Relaxed structures: Cmmm BiTi8O7(010) on Pnma PbBr2(001)

3 cells of BiTi8O7(010) on 2 of PbBr2(001), with [100] along [100]; the film is strained by +4.7% and +2.7% in the plane and −1.9% along its normal. The learned potential PET-MAD placed the film on the substrate, for up to three pairs of terminations. DFT then relaxed up to 6 Å on each side of the interface, with the rest of the substrate held and the rest of the film rigid, and the same atoms of each slab alone.

The interface (6 Bi, 32 Br, 42 O, 16 Pb and 48 Ti atoms), relaxed in r2SCAN+rVV10:
144
Lattice="0 8.0107 0 -9.4634 0 0 0 0 48" pbc="T T F"
Br -5.91 7.851 6.779
Br -1.178 7.851 6.779
Br -8.283 2.741 7.423
Br -3.551 2.741 7.423
Pb -8.276 6.066 7.715
Pb -3.544 6.066 7.715
Pb -5.92 1.814 9.027
Pb -1.188 1.814 9.027
Br -5.909 4.969 9.198
Br -1.177 4.969 9.198
Br -8.281 7.788 9.981
Br -3.549 7.788 9.981
Br -8.28 3.863 11.67
Br -3.549 3.863 11.67
Pb -5.915 5.88 12.352
Pb -1.183 5.88 12.352
Br -5.915 1.139 12.474
Br -1.183 1.139 12.474
Br -8.28 6.871 13.973
Br -3.549 6.871 13.973
Pb -8.28 2.13 14.095
Pb -3.549 2.13 14.095
Br -5.915 4.148 14.777
Br -1.183 4.148 14.777
Br -5.915 0.142 16.457
Br -1.183 0.142 16.457
Pb -8.28 6.136 17.14
Pb -3.549 6.136 17.14
Br -8.28 2.866 17.261
Br -3.549 2.866 17.261
Br -5.915 5.145 18.761
Br -1.183 5.145 18.761
Pb -5.915 1.875 18.882
Pb -1.183 1.875 18.882
Br -8.241 7.867 19.548
Br -3.572 7.885 19.558
Br -3.565 4.246 21.252
Br -8.27 4.216 21.455
Pb -5.972 5.979 21.745
Br -1.117 1.25 21.927
Pb -1.193 6.149 22.027
Br -5.971 1.121 22.093
Pb -3.575 2.106 23.591
Pb -8.348 2.064 24.121
Br -8.414 6.959 24.143
Br -3.127 7.171 24.198
Br -1.418 4.186 24.333
Br -5.656 4.319 24.297
Bi -6.838 1.667 26.802
Bi -0.623 1.664 26.774
Bi -3.746 1.752 26.812
Ti -5.356 4.461 26.95
Ti -2.172 4.467 26.928
O -6.958 5.739 26.859
O -3.772 5.689 26.884
O -0.585 5.781 26.889
Ti -2.197 6.992 26.907
Ti -8.514 4.501 27.008
Ti -5.361 6.968 27.01
Ti -8.498 7.103 26.951
O -8.486 4.263 28.904
O -5.35 4.25 28.906
O -2.155 4.269 28.89
O -8.479 7.159 28.899
O -5.321 7.15 28.917
O -2.203 7.155 28.881
Ti -6.915 0.269 29.71
Ti -3.744 0.267 29.722
Ti -0.606 0.263 29.688
Ti -6.907 3.14 29.724
Ti -3.751 3.146 29.7
Ti -0.608 3.144 29.716
O -8.491 1.707 29.825
O -5.333 1.702 29.819
O -2.172 1.707 29.816
Ti -2.175 5.714 30.243
Ti -8.488 5.722 30.258
Ti -5.337 5.696 30.255
Ti -8.487 1.704 31.793
Ti -5.333 1.704 31.793
Ti -2.178 1.704 31.793
O -8.487 5.71 32.201
O -5.333 5.71 32.201
O -2.178 5.71 32.201
Ti -6.91 4.263 32.314
Ti -3.756 4.263 32.314
Ti -0.601 4.263 32.314
Ti -6.91 7.158 32.314
Ti -3.756 7.158 32.314
Ti -0.601 7.158 32.314
O -8.488 0.248 33.136
O -5.334 0.248 33.136
O -2.179 0.248 33.136
O -8.488 3.161 33.137
O -5.333 3.161 33.137
O -2.179 3.161 33.137
Ti -8.484 0.375 35.127
Ti -5.329 0.375 35.127
Ti -2.175 0.375 35.127
O -6.908 1.702 35.127
O -3.754 1.702 35.127
O -0.599 1.702 35.127
Ti -8.484 3.031 35.128
Ti -5.33 3.031 35.128
Ti -2.175 3.031 35.128
Bi -6.909 5.71 35.127
Bi -3.754 5.71 35.127
Bi -0.6 5.71 35.127
O -8.483 0.213 37.111
O -5.329 0.213 37.111
O -2.174 0.213 37.111
O -8.484 3.204 37.112
O -5.33 3.204 37.112
O -2.175 3.204 37.112
Ti -6.907 4.274 37.971
Ti -3.752 4.274 37.971
Ti -0.598 4.274 37.971
Ti -6.905 7.155 37.969
Ti -3.751 7.155 37.969
Ti -0.596 7.155 37.969
O -8.486 5.715 38.1
O -5.331 5.715 38.1
O -2.177 5.715 38.1
Ti -8.488 1.709 38.399
Ti -5.333 1.709 38.399
Ti -2.179 1.709 38.399
Ti -8.484 5.711 40.103
Ti -5.33 5.711 40.103
Ti -2.175 5.711 40.103
O -8.488 1.709 40.359
O -5.334 1.709 40.359
O -2.179 1.709 40.359
Ti -6.906 0.18 40.465
Ti -3.751 0.18 40.465
Ti -0.597 0.18 40.465
Ti -6.908 3.235 40.468
Ti -3.754 3.235 40.468
Ti -0.599 3.235 40.468
O -8.487 4.15 41.227
O -5.333 4.15 41.227
O -2.178 4.15 41.227
O -8.483 7.273 41.221
O -5.329 7.273 41.221
O -2.175 7.273 41.221

The strained slab of Cmmm BiTi8O7(010) alone (6 Bi, 42 O and 48 Ti atoms), relaxed in r2SCAN+rVV10:
96
Lattice="0 8.0107 0 -9.4634 0 0 0 0 28" pbc="T T F"
Bi -6.908 1.713 6.7
Bi -3.754 1.713 6.7
Bi -0.599 1.713 6.7
O -6.91 5.718 6.72
O -3.755 5.718 6.72
O -0.6 5.718 6.72
Ti -8.486 4.382 7.041
Ti -5.333 4.384 7.041
Ti -2.177 4.386 7.041
Ti -8.487 7.05 7.041
Ti -5.332 7.051 7.041
Ti -2.178 7.053 7.041
O -8.487 4.29 8.935
O -5.332 4.29 8.935
O -2.178 4.29 8.935
O -8.486 7.148 8.934
O -5.332 7.148 8.935
O -2.178 7.148 8.935
Ti -6.909 0.276 9.732
Ti -3.755 0.277 9.732
Ti -0.6 0.277 9.732
Ti -6.909 3.151 9.732
Ti -3.755 3.151 9.732
Ti -0.6 3.151 9.732
O -8.486 1.714 9.848
O -5.332 1.714 9.848
O -2.177 1.714 9.848
Ti -8.487 5.719 10.304
Ti -5.332 5.719 10.304
Ti -2.178 5.719 10.304
Ti -8.487 1.713 11.835
Ti -5.332 1.713 11.835
Ti -2.178 1.713 11.835
O -8.486 5.719 12.242
O -5.332 5.719 12.242
O -2.177 5.719 12.242
Ti -6.909 4.271 12.356
Ti -3.755 4.271 12.356
Ti -0.6 4.271 12.356
Ti -6.91 7.167 12.356
Ti -3.755 7.167 12.356
Ti -0.601 7.167 12.356
O -8.487 0.257 13.178
O -5.333 0.257 13.178
O -2.178 0.257 13.178
O -8.487 3.17 13.178
O -5.333 3.17 13.178
O -2.178 3.17 13.178
Ti -8.483 0.384 15.169
Ti -5.328 0.384 15.169
Ti -2.174 0.384 15.169
O -6.907 1.711 15.168
O -3.753 1.711 15.168
O -0.599 1.711 15.168
Ti -8.483 3.04 15.169
Ti -5.329 3.04 15.169
Ti -2.174 3.04 15.169
Bi -6.908 5.719 15.169
Bi -3.753 5.719 15.169
Bi -0.599 5.719 15.169
O -8.482 0.222 17.152
O -5.328 0.222 17.152
O -2.173 0.222 17.152
O -8.483 3.213 17.154
O -5.329 3.213 17.154
O -2.175 3.213 17.154
Ti -6.906 4.284 18.012
Ti -3.751 4.284 18.012
Ti -0.597 4.284 18.012
Ti -6.904 7.164 18.011
Ti -3.75 7.164 18.011
Ti -0.596 7.164 18.011
O -8.485 5.724 18.142
O -5.331 5.724 18.142
O -2.176 5.724 18.142
Ti -8.487 1.718 18.44
Ti -5.332 1.718 18.44
Ti -2.178 1.718 18.44
Ti -8.483 5.72 20.145
Ti -5.329 5.72 20.145
Ti -2.174 5.72 20.145
O -8.488 1.718 20.401
O -5.333 1.718 20.401
O -2.179 1.718 20.401
Ti -6.905 0.189 20.507
Ti -3.751 0.189 20.507
Ti -0.596 0.189 20.507
Ti -6.907 3.244 20.51
Ti -3.753 3.244 20.51
Ti -0.598 3.244 20.51
O -8.486 4.159 21.268
O -5.332 4.159 21.268
O -2.177 4.159 21.268
O -8.483 7.282 21.262
O -5.328 7.282 21.262
O -2.174 7.282 21.262

The interface (6 Bi, 32 Br, 42 O, 16 Pb and 48 Ti atoms), relaxed in r2SCAN+rVV10:
144
Lattice="0 8.0107 0 -9.4634 0 0 0 0 48" pbc="T T F"
Br -5.91 7.851 6.917
Br -1.178 7.851 6.917
Br -8.283 2.741 7.562
Br -3.551 2.741 7.562
Pb -8.276 6.066 7.854
Pb -3.544 6.066 7.854
Pb -5.92 1.814 9.166
Pb -1.188 1.814 9.166
Br -5.909 4.969 9.337
Br -1.177 4.969 9.337
Br -8.281 7.788 10.12
Br -3.549 7.788 10.12
Br -8.28 3.863 11.809
Br -3.549 3.863 11.809
Pb -5.915 5.88 12.491
Pb -1.183 5.88 12.491
Br -5.915 1.139 12.613
Br -1.183 1.139 12.613
Br -8.28 6.871 14.112
Br -3.549 6.871 14.112
Pb -8.28 2.13 14.233
Pb -3.549 2.13 14.233
Br -5.915 4.148 14.916
Br -1.183 4.148 14.916
Br -5.915 0.142 16.596
Br -1.183 0.142 16.596
Pb -8.28 6.136 17.278
Pb -3.549 6.136 17.278
Br -8.28 2.866 17.4
Br -3.549 2.866 17.4
Br -5.915 5.145 18.899
Br -1.183 5.145 18.899
Pb -5.915 1.875 19.021
Pb -1.183 1.875 19.021
Br -8.279 7.854 19.648
Br -3.547 7.884 19.68
Br -3.535 3.667 21.294
Br -8.274 3.718 21.521
Pb -5.91 5.749 22.049
Pb -1.169 5.746 22.046
Br -6.023 0.957 22.184
Br -1.054 0.955 22.189
Br -3.54 6.773 23.498
Pb -3.537 1.846 23.735
Br -8.267 6.634 23.776
Pb -8.27 1.692 23.901
Br -5.603 3.947 24.567
Br -1.468 3.948 24.575
O -3.521 1.64 26.416
O -6.737 1.617 26.494
O -0.298 1.618 26.492
O -6.661 6.648 26.554
O -0.376 6.648 26.555
O -3.518 6.663 26.553
Ti -5.114 2.641 27.199
Ti -1.924 2.642 27.196
Ti -5.081 5.663 27.227
Ti -1.956 5.661 27.226
Ti -8.25 2.613 27.329
O -3.524 4.139 27.292
Ti -8.251 5.694 27.272
O -6.777 4.133 27.372
O -0.255 4.133 27.368
Ti -6.654 0.141 27.735
Ti -0.383 0.141 27.735
Ti -3.517 0.171 27.715
Ti -6.646 4.145 29.319
Ti -3.517 4.136 29.264
Ti -0.392 4.145 29.316
O -6.68 0.139 29.7
O -3.519 0.144 29.689
O -0.355 0.139 29.7
Ti -8.25 1.604 29.841
Ti -5.085 1.593 29.835
Ti -1.951 1.593 29.836
Ti -8.25 6.679 29.835
Ti -5.079 6.688 29.845
Ti -1.956 6.689 29.845
O -6.67 2.691 30.681
O -3.519 2.701 30.667
O -0.367 2.692 30.68
O -6.674 5.598 30.683
O -3.518 5.579 30.673
O -0.363 5.598 30.683
Bi -8.249 0.139 32.648
Bi -5.095 0.139 32.648
Bi -1.94 0.139 32.648
Ti -6.67 2.815 32.648
Ti -3.515 2.815 32.648
Ti -0.361 2.815 32.648
O -8.249 4.142 32.647
O -5.094 4.142 32.647
O -1.94 4.142 32.647
Ti -6.67 5.471 32.648
Ti -3.516 5.471 32.648
Ti -0.361 5.471 32.648
O -6.674 2.689 34.637
O -3.52 2.689 34.637
O -0.365 2.689 34.637
O -6.674 5.598 34.639
O -3.519 5.598 34.639
O -0.365 5.598 34.639
Ti -8.251 1.585 35.459
Ti -5.097 1.585 35.459
Ti -1.942 1.585 35.459
Ti -8.251 6.702 35.461
Ti -5.096 6.702 35.461
Ti -1.942 6.702 35.461
O -6.674 0.138 35.575
O -3.519 0.138 35.575
O -0.365 0.138 35.575
Ti -6.673 4.143 35.982
Ti -3.519 4.143 35.982
Ti -0.364 4.143 35.982
Ti -6.675 0.137 37.524
Ti -3.52 0.137 37.524
Ti -0.366 0.137 37.524
Ti -8.251 2.717 38.049
Ti -5.097 2.717 38.049
Ti -1.942 2.717 38.049
O -6.676 4.144 37.956
O -3.522 4.144 37.956
O -0.367 4.144 37.956
Ti -8.251 5.57 38.052
Ti -5.096 5.57 38.052
Ti -1.942 5.57 38.052
O -6.676 1.604 38.852
O -3.522 1.604 38.852
O -0.367 1.604 38.852
O -6.673 6.682 38.855
O -3.518 6.682 38.855
O -0.364 6.682 38.855
Ti -6.676 1.443 40.74
Ti -3.521 1.443 40.74
Ti -0.367 1.443 40.74
Ti -6.671 6.83 40.746
Ti -3.517 6.83 40.746
Ti -0.362 6.83 40.746
O -8.252 0.13 40.957
O -5.097 0.13 40.957
O -1.943 0.13 40.957
Bi -8.246 4.139 41.082
Bi -5.092 4.139 41.082
Bi -1.937 4.139 41.082

The strained slab of Cmmm BiTi8O7(010) alone (6 Bi, 42 O and 48 Ti atoms), relaxed in r2SCAN+rVV10:
96
Lattice="0 8.0107 0 -9.4634 0 0 0 0 28" pbc="T T F"
O -6.665 1.634 6.73
O -3.511 1.635 6.73
O -0.356 1.634 6.729
O -6.665 6.621 6.729
O -3.511 6.621 6.729
O -0.356 6.621 6.729
Ti -8.243 2.596 7.46
Ti -5.088 2.596 7.46
Ti -1.933 2.595 7.46
O -6.665 4.128 7.476
O -3.511 4.128 7.476
O -0.357 4.128 7.476
Ti -8.242 5.661 7.46
Ti -5.088 5.661 7.46
Ti -1.934 5.661 7.46
Ti -6.665 0.122 7.909
Ti -3.511 0.122 7.909
Ti -0.356 0.122 7.909
Ti -6.666 4.128 9.477
Ti -3.511 4.128 9.477
Ti -0.357 4.128 9.477
O -6.665 0.123 9.877
O -3.511 0.123 9.877
O -0.357 0.123 9.877
Ti -8.243 1.588 10.026
Ti -5.088 1.588 10.025
Ti -1.934 1.588 10.025
Ti -8.243 6.668 10.025
Ti -5.088 6.668 10.025
Ti -1.934 6.668 10.025
O -6.666 2.683 10.861
O -3.512 2.682 10.861
O -0.357 2.683 10.861
O -6.666 5.573 10.862
O -3.512 5.573 10.862
O -0.357 5.573 10.862
Bi -8.243 0.122 12.833
Bi -5.088 0.122 12.833
Bi -1.934 0.122 12.833
Ti -6.663 2.798 12.833
Ti -3.509 2.798 12.833
Ti -0.354 2.798 12.833
O -8.242 4.125 12.832
O -5.088 4.125 12.832
O -1.933 4.125 12.832
Ti -6.664 5.454 12.833
Ti -3.509 5.454 12.833
Ti -0.355 5.454 12.833
O -6.668 2.672 14.822
O -3.513 2.672 14.822
O -0.359 2.672 14.822
O -6.667 5.582 14.824
O -3.513 5.582 14.824
O -0.358 5.582 14.824
Ti -8.245 1.569 15.644
Ti -5.09 1.569 15.644
Ti -1.936 1.569 15.644
Ti -8.244 6.686 15.646
Ti -5.09 6.686 15.646
Ti -1.935 6.686 15.646
O -6.667 0.122 15.759
O -3.513 0.122 15.759
O -0.358 0.122 15.759
Ti -6.667 4.126 16.167
Ti -3.513 4.126 16.167
Ti -0.358 4.126 16.167
Ti -6.668 0.12 17.709
Ti -3.514 0.12 17.709
Ti -0.359 0.12 17.709
O -6.67 4.128 18.141
O -3.515 4.128 18.141
O -0.361 4.128 18.141
Ti -8.245 2.7 18.234
Ti -5.09 2.7 18.234
Ti -1.936 2.7 18.234
Ti -8.244 5.553 18.237
Ti -5.09 5.553 18.237
Ti -1.935 5.553 18.237
O -6.669 1.587 19.037
O -3.515 1.587 19.037
O -0.36 1.587 19.037
O -6.666 6.665 19.04
O -3.512 6.665 19.04
O -0.357 6.665 19.04
Ti -6.669 1.426 20.925
Ti -3.515 1.426 20.925
Ti -0.36 1.426 20.925
Ti -6.665 6.813 20.931
Ti -3.51 6.813 20.931
Ti -0.356 6.813 20.931
O -8.245 0.113 21.142
O -5.091 0.113 21.142
O -1.936 0.113 21.142
Bi -8.24 4.122 21.267
Bi -5.085 4.122 21.267
Bi -1.931 4.122 21.267
